Relaxed structures from a DFT study of gaseous PCl2(OiPr); name: dichloro(isopropoxy)phosphine

They can include metastable forms and fragments. An ion may have rearranged or come apart. Learned potentials proposed many of the starting structures.

The neutral form of PCl2(OiPr) (3 C, 2 Cl, 7 H, 1 O and 1 P atoms, singlet), relaxed in ωB97X-D3(BJ):
14
pbc="F F F"
P 1.761 -1.49 1.082
Cl 2.097 0.09 2.385
Cl 0.187 -2.363 2.113
C 0.284 1.461 -0.582
C -0.133 0.11 -0.029
C -1.277 -0.54 -0.786
O 1.02 -0.779 -0.124
H 0.587 1.368 -1.637
H -0.559 2.167 -0.522
H 1.126 1.873 -0.008
H -0.392 0.204 1.037
H -1.522 -1.521 -0.353
H -1.009 -0.678 -1.845
H -2.172 0.099 -0.732

The cation of PCl2(OiPr) (3 C, 2 Cl, 7 H, 1 O and 1 P atoms, charge +1, doublet), relaxed in ωB97X-D3(BJ):
14
pbc="F F F"
P 2.057 -0.949 -0.545
Cl 2.486 -1.734 1.204
Cl 2.65 -2.119 -1.986
C 0.154 1.354 0.58
C -0.381 -0.027 0.275
C -1.741 -0.067 -0.38
O 0.557 -0.695 -0.726
H 0.195 1.971 -0.33
H -0.522 1.844 1.297
H 1.153 1.319 1.047
H -0.338 -0.688 1.154
H -2.033 -1.096 -0.63
H -1.758 0.551 -1.29
H -2.478 0.337 0.33

The anion of PCl2(OiPr) (3 C, 2 Cl, 7 H, 1 O and 1 P atoms, charge -1, doublet), relaxed in ωB97X-D3(BJ):
14
pbc="F F F"
P 1.467 -1.424 1.479
Cl 2.264 0.748 2.342
Cl 0.136 -3.353 1.168
C 0.347 1.435 -0.67
C -0.12 0.18 0.053
C -1.302 -0.503 -0.623
O 0.986 -0.739 0.095
H 0.663 1.186 -1.697
H -0.47 2.175 -0.723
H 1.197 1.875 -0.129
H -0.384 0.445 1.092
H -1.573 -1.421 -0.081
H -1.039 -0.781 -1.657
H -2.172 0.175 -0.65

The neutral form of PCl(OiPr) (3 C, 1 Cl, 7 H, 1 O and 1 P atoms, doublet), relaxed in ωB97X-D3(BJ):
13
pbc="F F F"
P -0.672 0.113 -2.591
Cl 1.321 0.472 -3.01
C -0.05 -1.213 1.075
C 0.177 -0.177 -0.012
C -0.197 1.235 0.409
O -0.625 -0.59 -1.148
H 0.206 -2.219 0.711
H -1.104 -1.213 1.393
H 0.58 -0.986 1.949
H 1.23 -0.202 -0.338
H 0.41 1.543 1.275
H -0.016 1.953 -0.406
H -1.26 1.284 0.692

The cation of PCl(OiPr) (3 C, 1 Cl, 7 H, 1 O and 1 P atoms, charge +1, singlet), relaxed in ωB97X-D3(BJ):
13
pbc="F F F"
P 0.73 -2.108 1.615
Cl -1.173 -2.394 2.017
C 0.607 1.47 0.171
C -0.125 0.151 0.134
C -0.477 -0.372 -1.239
O 0.838 -0.871 0.749
H -0.069 2.245 -0.222
H 0.887 1.751 1.196
H 1.506 1.441 -0.461
H -0.989 0.141 0.813
H -1.173 0.341 -1.707
H 0.417 -0.446 -1.875
H -0.98 -1.349 -1.191

The anion of PCl(OiPr) (3 C, 1 Cl, 7 H, 1 O and 1 P atoms, charge -1, singlet), relaxed in ωB97X-D3(BJ):
13
pbc="F F F"
P -0.235 -1.84 2.012
Cl -1.596 -3.044 0.749
C 0.716 1.378 0.456
C -0.088 0.111 0.173
C -0.233 -0.17 -1.321
O 0.56 -0.992 0.792
H 0.253 2.262 -0.017
H 0.773 1.549 1.543
H 1.743 1.269 0.069
H -1.094 0.215 0.624
H -0.755 0.658 -1.832
H 0.761 -0.297 -1.783
H -0.804 -1.099 -1.466
